Relaxed structures from a DFT study of Si2H6 adsorbed on Sc/Si-terminated ScSi(010) (axes c < a < b)

They can include metastable forms and reference structures, such as a clean host or a free molecule. Learned potentials proposed many of the starting structures, and made any amorphous part.

A slab (H6Sc32Si34), relaxed in rev-vdW-DF2 with the first 32 atoms held:
72
Lattice="10.8048 0 0 -0.896 10.7675 0 0 0 25" pbc="T T F"
Sc 0.619 0.673 6
Sc 6.022 0.673 6
Sc 3.096 3.365 6
Sc 8.499 3.365 6
Sc 0.171 6.057 6
Sc 5.574 6.057 6
Sc 2.648 8.749 6
Sc 8.051 8.749 6
Si 3.321 0.673 6.562
Si 8.723 0.673 6.562
Si 0.395 3.365 6.562
Si 5.798 3.365 6.562
Si 2.873 6.057 6.562
Si 8.275 6.057 6.562
Si -0.053 8.749 6.562
Si 5.35 8.749 6.562
Si 4.559 2.019 8.182
Si 9.961 2.019 8.182
Si 1.634 4.711 8.182
Si 7.036 4.711 8.182
Si 4.111 7.403 8.182
Si 9.514 7.403 8.182
Si 1.186 10.095 8.182
Si 6.588 10.095 8.182
Sc 1.858 2.019 8.744
Sc 7.26 2.019 8.744
Sc 4.335 4.711 8.744
Sc 9.738 4.711 8.744
Sc 1.41 7.403 8.744
Sc 6.812 7.403 8.744
Sc 3.887 10.095 8.744
Sc 9.289 10.095 8.744
Sc 4.553 2.024 10.931
Sc 9.947 2.001 10.932
Sc 1.618 4.725 10.945
Sc 7.02 4.695 10.932
Sc 4.127 7.418 10.932
Sc 9.529 7.388 10.945
Sc 1.2 10.111 10.932
Sc 6.594 10.089 10.931
Si 1.85 2.03 11.507
Si 7.254 2.012 11.483
Si 4.322 4.718 11.508
Si 9.718 4.69 11.486
Si 1.428 7.423 11.485
Si 6.824 7.396 11.507
Si 3.893 10.101 11.483
Si 9.297 10.082 11.508
Si 0.619 0.672 13.145
Si 6.022 0.673 13.146
Si 3.09 3.371 13.147
Si 0.171 6.056 13.072
Si 5.573 6.057 13.145
Si 8.057 8.742 13.147
Si 8.461 3.324 13.154
Si 2.686 8.789 13.154
Sc 3.33 0.682 13.585
Sc 8.714 0.663 13.585
Sc 0.346 3.394 13.639
Sc 5.789 3.355 13.585
Sc 8.308 6.01 13.639
Sc 2.837 6.103 13.639
Sc -0.004 8.718 13.639
Sc 5.358 8.758 13.585
H 0.381 3.893 15.536
H 2.337 6.019 15.534
H 8.802 6.085 15.537
H -0.047 8.211 15.534
Si 10.172 5.183 15.707
Si 0.969 6.923 15.704
H 9.677 4.645 17.026
H 1.467 7.465 17.02

A slab (H6Sc32Si34), relaxed in rev-vdW-DF2 with the first 32 atoms held:
72
Lattice="10.8048 0 0 -0.896 10.7675 0 0 0 25" pbc="T T F"
Sc 0.619 0.673 6
Sc 6.022 0.673 6
Sc 3.096 3.365 6
Sc 8.499 3.365 6
Sc 0.171 6.057 6
Sc 5.574 6.057 6
Sc 2.648 8.749 6
Sc 8.051 8.749 6
Si 3.321 0.673 6.562
Si 8.723 0.673 6.562
Si 0.395 3.365 6.562
Si 5.798 3.365 6.562
Si 2.873 6.057 6.562
Si 8.275 6.057 6.562
Si -0.053 8.749 6.562
Si 5.35 8.749 6.562
Si 4.559 2.019 8.182
Si 9.961 2.019 8.182
Si 1.634 4.711 8.182
Si 7.036 4.711 8.182
Si 4.111 7.403 8.182
Si 9.514 7.403 8.182
Si 1.186 10.095 8.182
Si 6.588 10.095 8.182
Sc 1.858 2.019 8.744
Sc 7.26 2.019 8.744
Sc 4.335 4.711 8.744
Sc 9.738 4.711 8.744
Sc 1.41 7.403 8.744
Sc 6.812 7.403 8.744
Sc 3.887 10.095 8.744
Sc 9.289 10.095 8.744
Sc 9.947 2.032 10.922
Sc 1.634 4.712 10.935
Sc 7.038 4.709 10.937
Sc 4.12 7.395 10.931
Sc 1.189 10.091 10.944
Sc 6.587 10.094 10.935
Sc 4.553 2.009 10.951
Sc 9.523 7.41 10.951
Si 1.855 2.027 11.488
Si 7.251 2.016 11.509
Si 4.333 4.697 11.499
Si 9.74 4.72 11.509
Si 1.416 7.397 11.509
Si 6.826 7.406 11.499
Si 3.893 10.089 11.509
Si 9.281 10.097 11.488
Si 0.594 0.696 13.05
Si 3.09 3.354 13.15
Si 8.485 3.378 13.143
Si 2.675 8.724 13.129
Si 8.061 8.756 13.15
Si 6.015 0.667 13.165
Si 5.582 6.05 13.157
Si 0.177 6.064 13.165
Sc 8.738 0.683 13.631
Sc 0.386 3.349 13.631
Sc 5.785 3.361 13.6
Sc 2.884 6.04 13.582
Sc 8.278 6.07 13.6
Sc 5.368 8.739 13.582
Sc 3.233 0.606 13.701
Sc 0.007 8.841 13.701
H 2.85 0.952 15.639
H -0.363 9.189 15.64
H 9.394 0.876 15.7
H 0.233 2.676 15.698
Si 0.783 10.466 15.779
Si -0.025 1.261 16.241
H 1.317 9.977 17.101
H 10.403 1.607 17.657

A slab (H6Sc32Si34), relaxed in rev-vdW-DF2 with the first 32 atoms held:
72
Lattice="10.8048 0 0 -0.896 10.7675 0 0 0 25" pbc="T T F"
Sc 0.619 0.673 6
Sc 6.022 0.673 6
Sc 3.096 3.365 6
Sc 8.499 3.365 6
Sc 0.171 6.057 6
Sc 5.574 6.057 6
Sc 2.648 8.749 6
Sc 8.051 8.749 6
Si 3.321 0.673 6.562
Si 8.723 0.673 6.562
Si 0.395 3.365 6.562
Si 5.798 3.365 6.562
Si 2.873 6.057 6.562
Si 8.275 6.057 6.562
Si -0.053 8.749 6.562
Si 5.35 8.749 6.562
Si 4.559 2.019 8.182
Si 9.961 2.019 8.182
Si 1.634 4.711 8.182
Si 7.036 4.711 8.182
Si 4.111 7.403 8.182
Si 9.514 7.403 8.182
Si 1.186 10.095 8.182
Si 6.588 10.095 8.182
Sc 1.858 2.019 8.744
Sc 7.26 2.019 8.744
Sc 4.335 4.711 8.744
Sc 9.738 4.711 8.744
Sc 1.41 7.403 8.744
Sc 6.812 7.403 8.744
Sc 3.887 10.095 8.744
Sc 9.289 10.095 8.744
Sc 4.549 2.028 10.933
Sc 9.95 2.008 10.947
Sc 1.644 4.701 10.933
Sc 7.048 4.722 10.947
Sc 4.121 7.415 10.947
Sc 9.533 7.385 10.925
Sc 1.176 10.082 10.947
Sc 6.569 10.112 10.924
Si 1.843 2.002 11.504
Si 7.252 2.037 11.512
Si 4.35 4.727 11.504
Si 9.746 4.693 11.512
Si 1.428 7.395 11.512
Si 6.812 7.402 11.49
Si 3.869 10.101 11.512
Si 9.29 10.095 11.49
Si 8.051 8.749 13.037
Si 0.6 0.651 13.147
Si 5.992 0.7 13.129
Si 0.201 6.029 13.129
Si 5.593 6.078 13.147
Si 3.097 3.365 13.16
Si 8.499 3.365 13.162
Si 2.648 8.748 13.162
Sc 3.289 0.671 13.607
Sc 0.396 3.333 13.606
Sc 5.797 3.396 13.607
Sc 2.904 6.058 13.606
Sc 8.655 0.585 13.703
Sc 8.344 6.145 13.703
Sc -0.135 8.673 13.703
Sc 5.431 8.824 13.703
H 9.022 0.173 15.601
H 7.974 6.558 15.601
H 5.873 8.491 15.601
H -0.577 9.007 15.601
Si 8.926 7.943 15.799
Si 7.173 9.556 15.8
H 9.429 7.481 17.142
H 6.669 10.02 17.141

A slab (H6Sc32Si34), relaxed in rev-vdW-DF2 with the first 32 atoms held:
72
Lattice="10.8048 0 0 -0.896 10.7675 0 0 0 25" pbc="T T F"
Sc 0.619 0.673 6
Sc 6.022 0.673 6
Sc 3.096 3.365 6
Sc 8.499 3.365 6
Sc 0.171 6.057 6
Sc 5.574 6.057 6
Sc 2.648 8.749 6
Sc 8.051 8.749 6
Si 3.321 0.673 6.562
Si 8.723 0.673 6.562
Si 0.395 3.365 6.562
Si 5.798 3.365 6.562
Si 2.873 6.057 6.562
Si 8.275 6.057 6.562
Si -0.053 8.749 6.562
Si 5.35 8.749 6.562
Si 4.559 2.019 8.182
Si 9.961 2.019 8.182
Si 1.634 4.711 8.182
Si 7.036 4.711 8.182
Si 4.111 7.403 8.182
Si 9.514 7.403 8.182
Si 1.186 10.095 8.182
Si 6.588 10.095 8.182
Sc 1.858 2.019 8.744
Sc 7.26 2.019 8.744
Sc 4.335 4.711 8.744
Sc 9.738 4.711 8.744
Sc 1.41 7.403 8.744
Sc 6.812 7.403 8.744
Sc 3.887 10.095 8.744
Sc 9.289 10.095 8.744
Sc 4.557 2.003 10.933
Sc 9.96 2.033 10.935
Sc 1.618 4.707 10.932
Sc 7.017 4.709 10.94
Sc 4.111 7.384 10.939
Sc 9.525 7.421 10.937
Sc 1.2 10.094 10.935
Sc 6.606 10.107 10.937
Si 1.858 2.018 11.485
Si 7.257 2.025 11.507
Si 4.318 4.693 11.468
Si 9.723 4.723 11.512
Si 1.417 7.4 11.507
Si 6.821 7.412 11.505
Si 3.9 10.081 11.512
Si 9.3 10.106 11.484
Si 0.625 0.679 13.149
Si 3.082 3.349 13.127
Si 5.541 6.022 13.078
Si 6.025 0.679 13.156
Si 8.49 3.373 13.153
Si 0.177 6.061 13.156
Si 2.657 8.741 13.153
Si 8.095 8.797 13.159
Sc 3.317 0.674 13.583
Sc 8.735 0.687 13.581
Sc 0.397 3.361 13.583
Sc 5.763 3.39 13.638
Sc 2.9 6.024 13.638
Sc 8.238 6.099 13.643
Sc 5.395 8.716 13.643
Sc -0.04 8.762 13.581
H 7.754 5.938 15.546
H 5.274 8.219 15.546
Si 6.491 7.053 15.643
H 5.345 3.942 15.678
H 3.487 5.652 15.679
Si 4.932 5.357 16.133
H 7.049 7.66 16.908
H 4.637 5.038 17.576
